Relaxed structures from a DFT study of Te on As's site at the Ga core of the 30° Shockley partial in GaAs (F-43m)

They can include metastable forms and reference structures, such as a clean host or a free molecule. Learned potentials proposed many of the starting structures, and made any amorphous part.

The defect in the dipole's cell (As287Ga288Te, charge -1), relaxed in r2SCAN:
576
Lattice="21.4436 -19.6645 0.9696 20.3312 19.6645 -0.8532 0 0 16.0337" pbc="T T T"
As 12.493 9.397 -0.365
Ga 28.726 10.244 -0.278
As 17.193 6.126 -0.19
As 24.151 6.127 -0.15
Ga 19.511 6.938 -0.154
Ga 26.455 6.947 -0.2
As 19.49 9.394 -0.165
As 26.43 9.396 -0.203
Ga 14.828 10.2 -0.238
Ga 21.807 10.211 -0.155
As 14.855 12.664 -0.211
Ga 24.213 3.676 -0.098
As 21.814 12.666 -0.118
Ga 17.188 13.475 -0.132
Ga 24.128 13.491 -0.141
As 24.16 15.943 -0.065
Ga 15.156 0.39 0.035
As 17.253 15.936 -0.044
Ga 19.586 16.776 -0.013
As 12.894 -0.439 0.064
Ga 26.856 -2.857 0.235
Ga 12.953 -2.892 0.265
As 31.597 -3.625 0.391
Ga 10.731 -6.251 0.474
Ga 31.606 -6.11 0.493
As 10.717 -3.846 0.476
As 8.398 -6.992 0.609
Ga 6.134 -2.871 0.744
Ga 33.974 -3.042 0.816
As 6.215 -0.409 0.936
Ga 3.961 0.421 0.981
As 41.202 -0.423 1.114
Te 34.133 -0.367 1.24
Ga 38.933 0.435 1.174
As 4.229 2.876 1.215
Ga 6.598 3.664 1.291
As 6.642 6.131 1.377
Ga 34.485 3.746 1.511
As 34.531 6.185 1.538
Ga 8.987 6.917 1.549
Ga 11.327 10.237 1.614
As 11.415 2.791 1.673
As 32.172 3.032 1.69
As 13.686 6.118 1.714
Ga 29.903 7.01 1.678
As 29.893 9.444 1.7
Ga 13.728 3.653 1.785
As 27.62 6.141 1.796
Ga 16.011 6.933 1.799
As 16.001 9.394 1.78
As 22.963 9.391 1.845
Ga 18.325 10.207 1.837
Ga 25.272 10.211 1.811
As 25.269 12.657 1.845
As 18.432 2.854 1.9
As 25.378 2.859 1.912
Ga 20.739 3.67 1.915
Ga 27.671 3.688 1.857
As 20.679 6.123 1.859
Ga 22.989 6.94 1.854
As 18.342 12.665 1.874
Ga 20.665 13.487 1.895
As 9.516 -0.613 1.953
As 23.216 -0.42 2.045
As 29.995 -0.42 1.962
Ga 11.705 0.357 2.046
Ga 18.575 0.403 2.046
Ga 25.51 0.407 2.008
As 20.714 15.943 1.98
Ga 23.035 16.779 1.964
As 16.288 -0.42 2.074
As 18.73 -16.772 2.212
Ga 21.054 -15.952 2.183
As 21.043 -3.686 2.185
Ga 16.401 -2.871 2.2
Ga 23.352 -2.871 2.189
As 21.112 -13.498 2.255
Ga 16.505 -12.664 2.312
Ga 23.436 -12.683 2.267
As 16.505 -10.217 2.334
As 23.453 -10.226 2.291
Ga 18.815 -9.403 2.29
Ga 25.779 -9.417 2.337
As 18.791 -6.953 2.27
As 25.766 -6.958 2.307
Ga 14.157 -6.15 2.337
Ga 21.102 -6.138 2.255
As 14.111 -3.702 2.274
As 28.048 -3.681 2.284
Ga 30.368 -2.831 2.339
Ga 28.09 -6.141 2.379
As 30.448 -10.267 2.48
Ga 11.881 -9.437 2.459
As 11.87 -7.006 2.479
As 32.788 -6.947 2.536
Ga 9.556 -2.966 2.464
Ga 32.003 0.759 2.527
Ga 7.241 -6.185 2.632
As 7.254 -3.752 2.7
Ga 35.135 -6.185 2.759
As 35.188 -3.718 2.849
Ga 37.546 -2.899 2.933
Ga 7.536 0.383 2.933
As 2.825 -0.421 2.975
Ga 0.553 0.422 3.036
As 37.792 -0.439 3.157
As 7.79 2.83 3.3
Ga 35.574 0.459 3.412
As 35.623 2.914 3.488
Ga 10.167 3.582 3.602
As 10.163 6.071 3.585
Ga 33.38 7.001 3.564
As 12.495 9.399 3.646
Ga 31.068 3.881 3.717
As 31.045 6.287 3.693
Ga 12.491 6.92 3.692
Ga 28.737 10.237 3.727
As 14.931 2.844 3.83
As 17.191 6.122 3.819
Ga 26.46 6.956 3.806
As 19.491 9.392 3.843
As 26.433 9.403 3.804
Ga 14.827 10.206 3.773
As 14.851 12.672 3.807
As 21.913 2.854 3.93
As 28.836 2.866 3.851
Ga 17.246 3.666 3.883
Ga 24.212 3.674 3.91
As 24.157 6.127 3.856
Ga 19.509 6.936 3.855
Ga 21.808 10.212 3.853
As 21.818 12.667 3.889
Ga 17.183 13.484 3.88
Ga 24.134 13.492 3.866
As 24.175 15.945 3.941
Ga 22.05 0.402 4.038
Ga 28.88 0.383 3.996
As 17.234 15.943 3.973
Ga 19.57 16.775 3.998
As 12.808 -0.443 4.109
As 19.759 -0.418 4.053
As 26.606 -0.424 4.062
Ga 15.095 0.393 4.057
As 22.189 -16.781 4.179
Ga 24.527 -15.957 4.193
Ga 17.603 -15.939 4.242
As 17.573 -3.689 4.206
As 24.528 -3.693 4.218
Ga 19.871 -2.869 4.177
As 17.648 -13.489 4.303
As 24.59 -13.499 4.273
Ga 19.963 -12.675 4.268
Ga 26.928 -12.695 4.34
As 19.971 -10.222 4.292
Ga 15.35 -9.402 4.348
Ga 22.288 -9.409 4.292
As 15.327 -6.958 4.332
As 22.268 -6.956 4.269
Ga 17.629 -6.138 4.273
Ga 24.586 -6.146 4.295
Ga 12.943 -2.891 4.277
Ga 26.842 -2.868 4.254
As 13.05 -10.233 4.439
As 26.953 -10.229 4.354
As 29.295 -6.939 4.408
As 31.65 -3.591 4.409
Ga 29.287 -9.417 4.459
Ga 10.7 -6.169 4.485
Ga 31.625 -6.082 4.502
As 10.665 -3.727 4.49
As 8.395 -6.989 4.615
Ga 6.163 -2.894 4.746
Ga 34.023 -2.861 4.852
As 6.313 -0.432 4.9
Ga 4.033 0.414 4.968
Ga 32.224 0.677 4.976
As 41.164 -0.425 5.138
Ga 38.886 0.418 5.216
As 4.244 2.873 5.217
As 34.342 -0.435 5.31
Ga 6.606 3.67 5.292
As 6.647 6.136 5.381
Ga 34.504 3.785 5.52
As 34.536 6.214 5.553
Ga 8.992 6.918 5.557
Ga 11.327 10.245 5.622
As 11.395 2.794 5.681
As 32.22 3.013 5.669
As 13.682 6.111 5.725
Ga 29.895 7.026 5.726
As 29.89 9.455 5.726
Ga 13.721 3.644 5.798
Ga 27.662 3.693 5.838
As 27.614 6.146 5.806
Ga 16.008 6.93 5.807
As 16.001 9.39 5.786
Ga 18.325 10.206 5.843
Ga 25.272 10.208 5.82
As 18.435 2.854 5.907
As 25.37 2.86 5.922
Ga 20.742 3.67 5.924
As 20.681 6.123 5.866
Ga 22.991 6.939 5.86
As 22.963 9.39 5.853
As 18.345 12.663 5.878
As 25.266 12.655 5.856
Ga 20.667 13.487 5.901
As 30.208 -0.357 5.967
Ga 18.588 0.403 6.038
As 20.719 15.942 5.98
Ga 23.04 16.782 5.965
As 16.305 -0.422 6.057
As 23.187 -0.423 6.071
Ga 11.592 0.36 6.085
Ga 25.468 0.407 6.052
As 18.724 -16.783 6.229
Ga 21.046 -15.954 6.195
As 21.039 -3.687 6.197
Ga 16.404 -2.873 6.2
Ga 23.346 -2.872 6.201
As 21.109 -13.498 6.266
Ga 16.511 -12.653 6.324
Ga 23.433 -12.68 6.277
As 16.508 -10.209 6.345
As 23.455 -10.222 6.3
Ga 18.817 -9.399 6.301
Ga 25.782 -9.411 6.347
As 18.79 -6.95 6.281
As 25.775 -6.95 6.315
Ga 14.161 -6.151 6.34
Ga 21.1 -6.138 6.266
As 14.115 -3.704 6.276
As 28.069 -3.661 6.29
Ga 30.391 -2.792 6.331
Ga 28.102 -6.125 6.385
As 30.451 -10.264 6.489
Ga 11.881 -9.437 6.453
As 11.871 -7.006 6.453
As 32.788 -6.939 6.545
Ga 7.239 -6.191 6.645
Ga 9.54 -2.971 6.557
As 7.241 -3.759 6.727
Ga 35.127 -6.156 6.772
As 35.174 -3.692 6.871
Ga 37.527 -2.879 6.956
As 9.574 -0.605 7.007
As 2.852 -0.418 6.952
Ga 0.578 0.42 7.018
Ga 7.4 0.398 6.962
As 37.7 -0.417 7.201
As 7.767 2.833 7.309
Ga 35.415 0.456 7.352
As 35.604 2.91 7.494
Ga 10.158 3.573 7.619
As 10.159 6.066 7.597
Ga 33.371 7.004 7.578
Ga 31.069 3.754 7.705
As 31.065 6.199 7.692
Ga 12.487 6.92 7.7
As 12.494 9.399 7.651
Ga 28.725 10.247 7.741
As 14.94 2.84 7.838
As 17.194 6.124 7.826
Ga 26.454 6.948 7.819
As 26.429 9.397 7.815
Ga 14.827 10.206 7.777
As 14.856 12.67 7.804
Ga 28.978 0.449 7.933
As 21.912 2.853 7.942
As 28.805 2.892 7.85
Ga 17.248 3.669 7.89
Ga 24.212 3.677 7.921
As 24.15 6.128 7.867
Ga 19.511 6.938 7.863
As 19.491 9.393 7.851
Ga 21.808 10.211 7.861
As 21.815 12.666 7.897
Ga 17.188 13.483 7.882
Ga 24.129 13.491 7.875
As 26.687 -0.409 8.037
As 17.251 15.94 7.967
As 24.161 15.943 7.95
Ga 19.584 16.776 8
As 12.893 -0.438 8.081
As 19.735 -0.418 8.07
Ga 15.155 0.389 8.052
Ga 22.026 0.401 8.058
As 22.196 -16.783 8.182
Ga 24.533 -15.959 8.196
As 17.564 -3.687 8.217
As 24.537 -3.685 8.224
Ga 19.864 -2.869 8.187
Ga 17.586 -15.949 8.253
As 17.644 -13.494 8.313
As 24.593 -13.501 8.278
Ga 19.958 -12.678 8.278
Ga 26.931 -12.699 8.347
As 19.973 -10.223 8.301
Ga 22.29 -9.408 8.3
As 15.318 -6.957 8.343
As 22.273 -6.953 8.276
Ga 17.622 -6.137 8.284
Ga 24.592 -6.14 8.302
Ga 12.953 -2.892 8.281
Ga 26.853 -2.857 8.254
As 26.954 -10.232 8.363
Ga 15.342 -9.403 8.359
As 29.293 -6.938 8.417
As 31.64 -3.589 8.413
As 13.036 -10.222 8.451
Ga 29.286 -9.415 8.465
Ga 10.731 -6.249 8.49
Ga 31.62 -6.074 8.51
As 10.717 -3.845 8.492
As 8.398 -6.99 8.626
Ga 6.135 -2.871 8.76
Ga 33.996 -2.809 8.869
As 6.22 -0.409 8.95
Ga 3.966 0.421 8.994
As 41.204 -0.425 9.125
Ga 38.928 0.416 9.179
As 4.231 2.876 9.231
As 34.15 -0.364 9.291
Ga 6.599 3.665 9.307
As 6.644 6.133 9.394
Ga 34.487 3.76 9.532
As 34.529 6.196 9.559
Ga 8.989 6.92 9.565
Ga 11.328 10.244 9.629
As 11.415 2.791 9.69
As 32.188 3.006 9.705
As 13.686 6.118 9.73
Ga 29.902 7.014 9.702
As 29.892 9.447 9.72
Ga 13.728 3.653 9.802
As 27.619 6.142 9.815
Ga 16.012 6.932 9.814
As 16.002 9.392 9.792
Ga 25.272 10.212 9.828
As 18.431 2.854 9.917
As 25.377 2.859 9.93
Ga 20.738 3.671 9.932
Ga 27.67 3.689 9.876
As 20.679 6.124 9.876
Ga 22.988 6.941 9.871
As 22.962 9.392 9.863
Ga 18.326 10.207 9.852
As 18.344 12.665 9.887
As 25.268 12.658 9.862
Ga 20.666 13.487 9.911
As 9.514 -0.612 9.96
As 30.037 -0.405 9.979
Ga 25.51 0.407 10.03
As 20.715 15.942 9.993
Ga 23.037 16.779 9.979
As 16.287 -0.42 10.092
As 23.216 -0.419 10.064
Ga 11.702 0.356 10.063
Ga 18.574 0.403 10.064
As 18.733 -16.786 10.229
Ga 21.049 -15.955 10.198
As 21.042 -3.686 10.202
Ga 16.4 -2.87 10.217
Ga 23.35 -2.87 10.206
As 21.111 -13.5 10.271
Ga 16.502 -12.661 10.331
Ga 23.435 -12.684 10.284
As 23.453 -10.227 10.308
Ga 18.815 -9.402 10.307
As 18.792 -6.952 10.287
As 25.768 -6.958 10.323
Ga 21.102 -6.138 10.272
As 14.11 -3.7 10.291
As 28.048 -3.68 10.3
Ga 30.364 -2.82 10.333
As 16.506 -10.215 10.351
Ga 25.779 -9.416 10.353
Ga 14.157 -6.147 10.355
Ga 28.091 -6.138 10.393
Ga 32.161 0.664 10.392
As 30.45 -10.263 10.495
Ga 11.879 -9.431 10.479
As 11.868 -7.001 10.497
As 32.792 -6.94 10.548
Ga 9.556 -2.961 10.48
Ga 7.241 -6.183 10.65
As 7.254 -3.75 10.717
Ga 35.134 -6.16 10.764
As 35.195 -3.699 10.844
Ga 37.551 -2.891 10.948
Ga 7.539 0.383 10.95
As 2.833 -0.421 10.987
Ga 0.561 0.421 11.042
As 37.787 -0.437 11.163
Ga 35.51 0.372 11.236
As 7.79 2.83 11.317
As 35.62 2.858 11.477
Ga 10.167 3.582 11.618
As 10.163 6.071 11.601
Ga 33.377 7.007 11.579
Ga 31.078 3.859 11.718
As 31.049 6.271 11.705
Ga 12.491 6.92 11.707
As 12.495 9.399 11.659
Ga 28.736 10.239 11.746
As 14.931 2.844 11.847
As 17.19 6.122 11.835
Ga 26.459 6.958 11.823
As 26.432 9.405 11.822
Ga 14.828 10.203 11.783
As 14.855 12.666 11.805
As 21.912 2.854 11.947
As 28.839 2.867 11.865
Ga 17.245 3.666 11.9
Ga 24.21 3.675 11.927
As 24.156 6.128 11.874
Ga 19.508 6.937 11.872
As 19.49 9.393 11.859
Ga 21.807 10.213 11.87
As 21.818 12.668 11.906
Ga 17.186 13.479 11.894
Ga 24.133 13.493 11.883
Ga 28.906 0.388 12.001
As 17.243 15.938 11.981
As 24.174 15.946 11.958
Ga 19.577 16.773 12.012
As 12.805 -0.442 12.127
As 19.758 -0.417 12.071
As 26.625 -0.42 12.075
Ga 15.094 0.393 12.074
Ga 22.049 0.403 12.055
As 22.191 -16.782 12.192
Ga 17.583 -15.957 12.248
Ga 24.528 -15.957 12.209
As 17.573 -3.689 12.223
As 24.529 -3.692 12.234
Ga 19.871 -2.868 12.194
As 17.645 -13.501 12.316
As 24.591 -13.5 12.289
Ga 19.958 -12.681 12.283
As 19.97 -10.226 12.308
Ga 22.287 -9.411 12.308
As 15.327 -6.956 12.349
As 22.268 -6.957 12.285
Ga 17.629 -6.137 12.29
Ga 24.586 -6.146 12.311
Ga 12.942 -2.89 12.294
Ga 26.842 -2.865 12.266
Ga 26.928 -12.695 12.356
As 26.954 -10.229 12.37
Ga 15.349 -9.4 12.365
As 29.297 -6.938 12.422
As 31.655 -3.589 12.41
As 13.049 -10.228 12.457
Ga 29.288 -9.417 12.474
Ga 10.699 -6.166 12.504
Ga 31.626 -6.078 12.513
As 10.663 -3.724 12.508
As 8.394 -6.988 12.634
Ga 6.163 -2.893 12.763
Ga 34.034 -2.864 12.845
As 6.313 -0.432 12.918
Ga 32.24 0.665 12.877
Ga 4.033 0.414 12.985
As 41.18 -0.426 13.144
As 34.364 -0.438 13.248
Ga 38.908 0.418 13.195
As 4.243 2.873 13.234
Ga 6.605 3.668 13.308
As 6.646 6.134 13.397
Ga 34.506 3.771 13.488
As 34.538 6.204 13.558
Ga 8.991 6.916 13.573
Ga 11.327 10.239 13.637
As 11.394 2.793 13.697
As 32.228 2.983 13.666
As 13.681 6.111 13.741
Ga 29.899 7.019 13.734
As 29.891 9.451 13.741
Ga 13.72 3.643 13.815
Ga 27.661 3.693 13.847
As 27.615 6.146 13.821
Ga 16.007 6.93 13.823
As 16 9.39 13.801
Ga 25.271 10.209 13.838
As 18.435 2.854 13.925
As 25.371 2.859 13.937
Ga 20.741 3.67 13.941
As 20.68 6.123 13.883
Ga 22.99 6.94 13.877
As 22.962 9.391 13.87
Ga 18.325 10.204 13.86
As 18.345 12.662 13.895
As 25.265 12.655 13.874
Ga 20.667 13.487 13.919
As 30.24 -0.349 13.971
As 20.719 15.943 13.999
Ga 23.041 16.782 13.983
As 16.304 -0.422 14.074
As 23.191 -0.422 14.085
Ga 11.589 0.359 14.105
Ga 18.587 0.403 14.055
Ga 25.475 0.406 14.06
As 18.726 -16.784 14.235
Ga 21.047 -15.954 14.207
As 21.039 -3.687 14.214
Ga 16.403 -2.873 14.218
Ga 23.347 -2.872 14.217
As 21.109 -13.499 14.28
Ga 16.51 -12.656 14.332
Ga 23.434 -12.68 14.293
As 23.454 -10.223 14.316
Ga 18.817 -9.4 14.316
As 18.791 -6.951 14.298
As 25.775 -6.951 14.33
Ga 21.1 -6.138 14.282
As 14.114 -3.704 14.293
As 28.068 -3.663 14.303
Ga 30.385 -2.785 14.316
As 16.508 -10.212 14.36
Ga 25.782 -9.412 14.362
Ga 14.16 -6.151 14.357
Ga 28.101 -6.128 14.397
As 30.45 -10.268 14.504
Ga 11.881 -9.437 14.47
As 11.871 -7.006 14.471
As 32.787 -6.946 14.558
Ga 9.539 -2.97 14.576
Ga 7.239 -6.19 14.662
As 7.24 -3.758 14.745
Ga 35.135 -6.19 14.773
As 35.197 -3.727 14.847
Ga 37.546 -2.899 14.968
As 9.574 -0.605 15.039
As 2.851 -0.417 14.971
Ga 0.576 0.421 15.035
Ga 7.397 0.396 14.982
As 37.773 -0.437 15.203
Ga 35.551 0.505 15.152
As 7.765 2.832 15.326
As 35.613 2.93 15.485
Ga 10.157 3.572 15.635
As 10.158 6.065 15.614
Ga 33.374 6.993 15.585
Ga 31.068 3.744 15.692
As 31.068 6.19 15.701
Ga 12.486 6.918 15.717
Ga 28.982 0.451 15.923
As 14.939 2.841 15.855
As 28.804 2.892 15.861
Ga 17.247 3.67 15.907
As 26.691 -0.409 16.048
As 21.912 2.852 15.958
As 19.736 -0.418 16.086
Ga 22.028 0.4 16.072
As 22.194 -16.782 16.198
Ga 24.531 -15.96 16.213
As 17.564 -3.688 16.233
As 24.54 -3.685 16.24
Ga 19.864 -2.869 16.204
Ga 17.6 -15.939 16.258
As 17.647 -13.488 16.325
As 24.591 -13.502 16.294
Ga 19.963 -12.675 16.293
As 19.974 -10.222 16.316
Ga 22.291 -9.407 16.317
As 22.274 -6.953 16.293
Ga 17.622 -6.138 16.3
Ga 24.593 -6.14 16.318
Ga 26.929 -12.703 16.364
As 26.949 -10.237 16.379
Ga 15.342 -9.407 16.374
As 15.318 -6.96 16.359
As 29.28 -6.952 16.433
As 13.038 -10.231 16.465
Ga 29.281 -9.427 16.482
